Relaxed structures: Ba(110) on TaN-ended Ta2N(11−21) (ε-Fe2N structure)

The metal film is strained to fit the substrate, and the learned potential PET-MAD placed it. DFT then relaxed the substrate's upper half and the film's two nearest planes, with the rest of the film rigid.

The substrate's slab alone (24 N and 48 Ta atoms), relaxed in r2SCAN+rVV10:
72
Lattice="5.7922 7.0747 0 -8.6411 7.0747 0 0 0 32.771" pbc="T T F"
N -0.984 2.823 5.509
N -4.52 5.732 5.5
N 2.696 5.732 5.5
N -2.408 9.898 5.509
N -8.105 6.657 6.272
N -0.888 6.657 6.272
Ta -5.987 6.898 6.319
Ta 1.23 6.898 6.319
N -6.213 9.068 6.25
N 1.003 9.068 6.25
Ta -2.623 2.221 6.433
Ta -0.627 4.531 6.443
Ta -4.047 9.295 6.433
Ta -2.051 11.605 6.443
Ta 0.334 1.699 6.528
Ta -1.09 8.774 6.528
Ta -4.964 4.109 6.603
Ta 2.252 4.109 6.603
Ta -3.001 6.407 6.634
Ta 4.216 6.407 6.634
N -4.47 7.588 7.636
N 2.747 7.588 7.636
Ta -2.651 4.19 8.512
Ta -4.075 11.264 8.512
Ta -7.961 6.535 8.568
Ta -0.744 6.535 8.568
Ta -6.012 8.873 8.577
Ta 1.205 8.873 8.577
N -4.78 3.913 8.749
N 2.437 3.913 8.749
Ta -1.609 1.317 8.951
Ta 0.323 3.675 8.95
Ta -4.964 6.033 8.95
Ta 2.253 6.033 8.95
Ta -3.033 8.392 8.951
Ta -1.102 10.75 8.95
N -1.153 4.922 9.908
N -6.454 7.276 9.928
N 0.763 7.276 9.928
N -2.577 11.997 9.908
Ta 0.675 1.395 10.906
Ta 2.633 3.751 10.879
Ta -2.673 6.091 10.891
Ta 4.543 6.091 10.891
Ta -0.75 8.47 10.906
Ta 1.209 10.825 10.879
N -2.852 8.239 11.14
N 4.365 8.239 11.14
Ta -1.585 3.309 11.243
Ta -3.009 10.384 11.243
Ta -6.898 5.657 11.28
Ta 0.319 5.657 11.28
Ta -4.96 8.012 11.299
Ta 2.257 8.012 11.299
N -6.503 9.257 12.267
N 0.714 9.257 12.267
Ta -1.211 1.037 13.228
Ta 0.633 3.441 13.153
Ta -4.637 5.772 13.171
Ta 2.58 5.772 13.171
Ta -2.635 8.112 13.228
Ta -0.792 10.515 13.153
Ta -3.518 3.02 13.405
Ta -1.685 5.314 13.443
Ta -7.032 7.608 13.445
Ta 0.185 7.608 13.445
Ta -4.943 10.094 13.405
Ta -3.109 12.389 13.443
N -1.446 3.152 13.603
N 0.453 5.519 13.586
N -2.87 10.227 13.603
N -0.971 12.593 13.586

The strained film alone (24 Ba atoms), relaxed in r2SCAN+rVV10:
24
Lattice="5.7922 7.0747 0 -8.6411 7.0747 0 0 0 32.771" pbc="T T F"
Ba -1.381 3.436 15.904
Ba -5.227 4.615 15.904
Ba 1.515 6.973 15.904
Ba -2.331 8.152 15.904
Ba -6.177 9.331 15.904
Ba -3.28 12.868 15.904
Ba -0.912 1.071 19.381
Ba 1.985 4.608 19.381
Ba -1.861 5.787 19.381
Ba -5.707 6.966 19.381
Ba 1.035 9.324 19.381
Ba -2.811 10.504 19.381
Ba -1.385 3.438 22.961
Ba -5.23 4.617 22.961
Ba 1.511 6.975 22.961
Ba -2.334 8.154 22.961
Ba -6.18 9.333 22.961
Ba -3.284 12.871 22.961
Ba -0.91 1.08 26.503
Ba 1.986 4.617 26.503
Ba -1.859 5.796 26.503
Ba -5.705 6.975 26.503
Ba 1.037 9.333 26.503
Ba -2.809 10.513 26.503
